Relaxed surfaces of AgLu7Ge4O20 (P1)

Miller indices refer to the conventional cell with roughly a = 8.0 Å, b = 13.7 Å, c = 10.1 Å, alpha = 90.0°, beta = 118.4°, gamma = 64.8°. A slab's termination, or an adsorbate's site, needn't be the most stable one. Unless it was free, the lattice is the bulk crystal's, which may come from another functional.

A (010) slab (2 Ag, 8 Ge, 14 Lu and 40 O atoms), relaxed in r2SCAN with the first 23 atoms held:
64
Lattice="8.038 0 0 3.2191 8.8768 0 0 0 26.1833" pbc="T T F"
Lu 3.97 2.845 11.325
O 4.422 7.173 11.416
Ge 7.231 1.508 11.456
Lu 8.538 4.746 11.684
Lu 8.367 8.082 11.803
O 3.22 0.551 11.929
O 7.041 6.3 12.172
O 7.332 2.984 12.368
Ge 5.353 6.22 12.533
O 4.65 4.63 12.637
O 7.02 0.253 12.658
O 3.584 2.583 13.52
O 9.329 6.962 13.523
Ge 2.945 0.972 13.636
O 9.067 4.202 13.793
O 1.274 0.88 14.153
O 4.97 6.761 14.181
Lu 3.067 7.998 14.409
Lu 7.909 2.511 14.494
O 7.144 8.707 14.47
Ge 9.104 5.686 14.691
Lu 4.218 4.32 14.789
O 2.658 5.808 15.393
O 0.778 1.476 7.483
O 6.02 2.731 7.947
O 6.598 5.69 7.856
O 9.565 8.507 7.945
Ge 7.969 0.206 8.207
O 2.013 5.113 8.257
Lu 8.414 6.487 8.6
Lu 4.924 1.125 8.67
Ge 6.216 4.255 8.734
O 4.038 7.691 8.749
Lu 1.452 3.126 8.836
O 3.069 1.793 9.4
O 7.364 8.108 9.632
O 7.745 4.19 9.712
Lu 3.268 5.854 9.841
O 4.863 4.372 9.867
O 8.326 1.179 10.104
Lu 5.422 8.706 10.15
O 9.37 6.578 10.613
O 5.619 1.375 10.708
O 2.253 3.945 10.805
O 6.186 3.551 15.175
O 6.947 0.624 15.675
O 7.946 6.029 16.003
Lu 6.074 7.363 15.982
Ag 5.053 1.264 16.121
O 3.426 2.547 16.264
O 8.703 3.268 16.397
O 5.132 5.387 16.712
O 4.109 7.906 16.665
Lu 6.767 4.017 17.214
Ge 2.109 2.957 17.432
Ag 3.49 6.136 17.57
O 7.315 8.089 17.583
Lu 7.743 0.515 17.721
O 6.116 1.997 17.725
Ge 8.338 6.735 17.878
O 9.962 7.347 18.195
O 1.401 1.639 18.325
O 2.693 4.39 18.287
O 7.713 5.342 18.618

A (10-2) slab (6 Ag, 24 Ge, 42 Lu and 120 O atoms), relaxed in r2SCAN with the first 82 atoms held:
192
Lattice="13.6929 0 0 6.8109 12.5761 0 0 0 29.9128" pbc="T T F"
O 10.157 12.364 11.825
O 13.687 6.091 11.869
O 6.889 6.157 11.873
O 17.125 12.444 11.947
O 5.786 3.382 12.152
O 18.131 9.675 12.159
O 12.52 3.436 12.385
O 11.457 9.717 12.365
O 16.058 4.818 12.595
O 14.767 11.15 12.574
O 7.723 11.23 12.635
O 9.323 4.995 12.651
O 3.465 2.066 12.845
O 10.155 2.18 12.805
O 13.825 8.393 12.804
O 6.752 8.427 12.923
Lu 8.465 0.724 13.049
Lu 1.704 0.729 13.113
Lu 15.535 6.97 13.051
Lu 8.528 7.077 13.123
O 6.119 0.922 13.53
O 4.119 7.226 13.521
O 13.031 1.063 13.637
Ge 2.85 3.508 13.612
O 10.984 7.328 13.647
Ge 14.377 9.827 13.628
Ge 9.609 3.591 13.659
Ge 7.381 9.874 13.67
O 8.14 2.837 14.322
Lu 5.965 3.057 14.349
Lu 17.988 9.354 14.345
Ag 12.884 2.951 14.401
O 15.809 9.045 14.357
Ag 11.117 9.227 14.401
O 1.596 2.67 14.509
O 8.705 9.087 14.488
O 4 4 14.815
O 6.305 5.231 14.89
O 6.238 10.328 14.893
O 17.661 11.498 14.912
O 13.451 10.289 14.997
O 10.495 4.004 15.075
O 13.037 4.93 15.105
O 10.885 11.245 15.066
O 8.284 0.17 15.295
Lu 4.276 6.101 15.341
O 15.672 6.267 15.285
O 8.86 6.429 15.284
Lu 12.865 12.332 15.347
O 8.245 12.479 15.25
Lu 11.064 6.037 15.425
Lu 19.655 12.407 15.434
O 6.222 1.911 16.126
Ge 7.46 5.701 16.102
O 17.747 8.206 16.129
Ge 16.48 11.984 16.092
O 13.158 2.044 16.197
Ge 14.293 5.578 16.167
O 10.832 8.326 16.191
Ge 9.65 11.87 16.16
Lu 8.546 2.283 16.574
Lu 15.414 8.533 16.583
Lu 1.817 2.324 16.688
Lu 8.503 8.63 16.67
O 3.443 0.784 16.823
O 10.338 0.849 16.827
O 13.606 7.056 16.779
O 6.881 7.137 16.902
O 7.887 4.368 17.114
O 16.046 10.65 17.107
O 14.906 4.409 17.319
O 9.088 10.705 17.339
O 4.523 5.842 17.528
O 12.625 12.086 17.549
O 11.172 5.922 17.589
O 19.583 12.263 17.606
O 3.582 3.085 17.758
O 13.725 9.334 17.799
O 6.722 9.448 17.76
O 10.201 3.12 17.877
Lu 5.291 1.662 18.005
Lu 5.032 7.993 18.003
O 4.072 1.169 7.387
O 6.171 7.524 7.402
O 10.906 1.245 7.544
O 13.026 7.473 7.504
O 11.632 4.163 7.644
O 12.138 10.332 7.647
O 4.898 4.039 7.678
O 19.173 10.443 7.665
Lu 4.883 6.053 8.211
Lu 12.192 12.326 8.233
Ge 4.216 2.597 8.341
Lu 11.611 6.138 8.281
Lu 19.134 12.434 8.251
Ge 11.085 2.73 8.423
Ge 12.818 8.947 8.389
Ge 6.052 8.957 8.36
O 7.415 0.109 8.58
O 16.537 6.391 8.576
O 0.683 0.367 8.703
O 9.553 6.641 8.728
O 2.786 3.052 9.313
Lu 7.694 2.081 9.405
Ag 14.419 2.262 9.377
O 9.684 3.112 9.43
Lu 16.26 8.356 9.403
Ag 9.497 8.533 9.412
O 7.457 9.405 9.358
O 14.246 9.352 9.361
O 5.433 1.939 9.54
O 4.802 8.303 9.53
O 12.316 2.076 9.632
O 11.647 8.272 9.632
O 7.409 4.244 9.96
O 16.531 10.535 9.955
O 14.247 4.158 10.059
O 9.655 10.421 10.094
Lu 16.255 5.099 10.301
Lu 14.54 11.404 10.312
O 19.136 11.748 10.349
O 11.625 5.368 10.377
O 4.801 5.456 10.382
Lu 7.705 11.536 10.437
O 12.271 11.662 10.403
Lu 9.346 5.252 10.46
O 7.551 0.987 11.148
Ge 6.227 4.708 11.145
O 16.401 7.253 11.14
Ge 17.711 11.012 11.146
Ge 13.013 4.64 11.231
Ge 10.894 10.909 11.245
O 0.57 0.945 11.357
O 9.708 7.26 11.374
Lu 5.159 1.25 11.656
Lu 12.011 1.336 11.749
Lu 5.103 7.582 11.652
Lu 11.967 7.6 11.75
Lu 12.009 1.749 18.071
Lu 11.953 7.978 18.088
O 14.395 1.889 18.494
O 7.604 1.96 18.496
O 9.567 8.187 18.514
O 16.379 8.286 18.498
Ge 4.052 4.554 18.585
Ge 10.839 4.566 18.61
Ge 13.118 10.787 18.561
Ge 6.253 10.887 18.607
O 12.267 3.77 19.305
Ag 14.718 3.901 19.313
O 11.749 9.975 19.341
Ag 9.309 10.224 19.337
O 5.484 3.859 19.385
Lu 7.73 4.123 19.374
O 18.489 10.186 19.357
Lu 16.263 10.436 19.387
O 14.294 11.33 19.726
O 2.83 5.041 19.753
O 9.687 5.049 19.819
O 7.394 11.296 19.858
O 4.762 7.255 20.099
O 5.556 1.029 20.15
O 12.427 1.012 20.15
O 11.527 7.303 20.197
Lu 0.96 0.856 20.292
Lu 7.764 0.922 20.288
O 7.383 6.176 20.296
Lu 9.334 7.183 20.318
Lu 16.22 7.23 20.292
O 16.593 12.533 20.336
O 2.906 0.017 20.374
O 14.227 6.568 20.496
O 7.488 2.879 21.118
O 14.476 2.953 21.055
O 16.575 9.191 21.122
O 9.486 9.27 21.078
Ge 4.33 0.41 21.325
Ge 11.191 0.409 21.328
Ge 5.973 6.646 21.279
Lu 12.357 3.346 21.429
Ge 12.764 6.765 21.421
Lu 5.46 3.279 21.527
Lu 11.585 9.648 21.473
Lu 18.598 9.604 21.497
O 5.345 5.274 22.107
O 12.198 5.276 22.097
O 6.283 8.124 22.132
O 11.806 11.593 22.097
O 18.641 11.591 22.118
O 11.005 1.908 22.185
O 4.115 1.849 22.271
O 12.725 8.188 22.419

A (021) slab (4 Ag, 16 Ge, 28 Lu and 80 O atoms), relaxed in r2SCAN with the first 47 atoms held:
128
Lattice="8.038 0 0 0.5626 18.8626 0 0 0 26.2615" pbc="T T F"
O 1.66 0.416 11.061
Lu 1.105 7.713 11.247
Lu 5.23 12.38 11.238
Lu 1.314 17.215 11.214
Lu 5.044 3.008 11.411
O 7.284 8.91 11.387
O 7.637 18.44 11.478
O 1.268 12.889 11.735
Ge 8.326 14.301 11.813
Ge 8.107 4.925 11.912
Lu 0.386 10.959 12.008
Lu 8.073 1.504 12.105
O 6.408 4.676 12.095
O 4.686 7.31 12.078
O 4.675 16.661 12.108
O 0.98 3.471 12.173
O 6.655 13.902 12.155
Ag 5.709 9.1 12.643
O 0.928 15.621 12.745
Lu 5.882 18.458 12.696
O 0.813 6.195 12.851
O 6.141 1.706 13.015
O 6.441 10.986 12.959
O 4.121 3.494 13.247
O 1.638 8.505 13.329
O 4.396 12.753 13.28
O 1.994 17.763 13.359
Lu 4.991 5.599 13.548
Lu 5.252 14.948 13.452
O 1.766 11.225 13.81
O 1.203 1.641 14.027
O 6.41 16.7 13.983
O 3.821 0.488 14.058
Lu 2.158 3.695 14.051
O 4.276 9.712 14.083
Ag 2.573 13.152 14.081
O 6.376 7.104 14.224
Ge 2.532 9.69 14.239
Ge 2.134 0.197 14.287
O 3.13 5.687 14.639
O 3.412 14.93 14.632
Lu 1.561 16.16 14.827
Lu 5.148 2.1 14.903
Lu 1.318 6.824 14.93
Lu 5.523 11.395 14.934
O 0.854 14.019 14.932
O 0.513 4.713 15.156
O 1.613 15.332 7.747
O 1.349 5.795 7.767
O 6.93 10.656 7.814
O 6.561 1.406 7.879
Lu 2.007 7.851 8.033
Lu 2.281 17.327 8.053
O 6.557 4.366 8.25
O 3.072 9.639 8.186
O 6.653 13.63 8.33
O 3.012 0.104 8.485
Ag 7.429 6.162 8.501
Lu 7.604 15.478 8.463
Ge 7.291 2.789 8.638
Ge 7.483 12.111 8.58
O 1.137 12.427 8.586
O 0.97 2.877 8.684
O 8.231 8.008 8.989
O 8.502 17.602 8.956
O 5.639 7.201 9.218
Lu 6.219 0.014 9.449
Lu 2.17 4.412 9.363
Lu 6.432 9.36 9.387
Lu 2.352 13.895 9.374
O 5.884 16.678 9.376
Ge 3.157 10.409 9.736
O 3.515 12.121 9.849
O 2.85 7.259 9.872
O 2.986 16.506 9.865
Ge 2.98 0.929 10.006
O 3.312 2.643 10.053
O 6.857 2.23 10.341
O 7.065 11.559 10.298
O 0.573 15.08 10.255
O 0.657 5.569 10.403
Ge 4.454 6.697 10.425
Ge 4.612 16.093 10.449
O 4.698 9.982 10.522
O 4.093 5 10.562
O 4.366 14.368 10.576
O 4.527 0.489 10.841
O 1.795 9.858 10.756
O 5.664 4.527 15.427
O 6.102 14.147 15.416
O 6.082 0.143 15.574
Ge 6.402 17.277 15.653
O 3.256 2.976 15.846
Ge 6.202 7.843 15.789
O 2.082 9.121 15.853
O 6.377 9.577 15.88
O 2.27 18.435 15.868
O 7.325 11.868 16.136
O 3.943 12.303 16.067
Ge 7.662 13.569 16.131
O 6.999 2.431 16.21
Ge 7.25 4.166 16.221
O 8.025 16.9 16.192
O 7.831 7.532 16.463
Lu 3.919 5.155 16.702
Lu 4.26 14.498 16.719
O 5.105 16.71 16.689
Lu 7.968 0.547 16.829
O 4.883 7.265 16.82
Lu 0.328 10.043 17.009
O 2.584 15.884 16.973
O 2.261 6.469 17.143
Ge 2.971 2.356 17.555
Lu 3.185 8.554 17.628
O 1.655 11.518 17.566
Lu 3.416 17.933 17.566
O 3.931 0.892 17.651
O 1.335 1.786 17.729
O 7.32 4.978 17.746
Ge 3.352 11.839 17.731
O 7.918 14.294 17.702
O 4.133 10.326 18.128
Ag 0.781 16.034 18.064
Lu 0.529 6.638 18.195
O 3.472 3.834 18.312
O 3.843 13.361 18.434
O 1.392 17.889 18.412
O 1.205 8.652 18.503
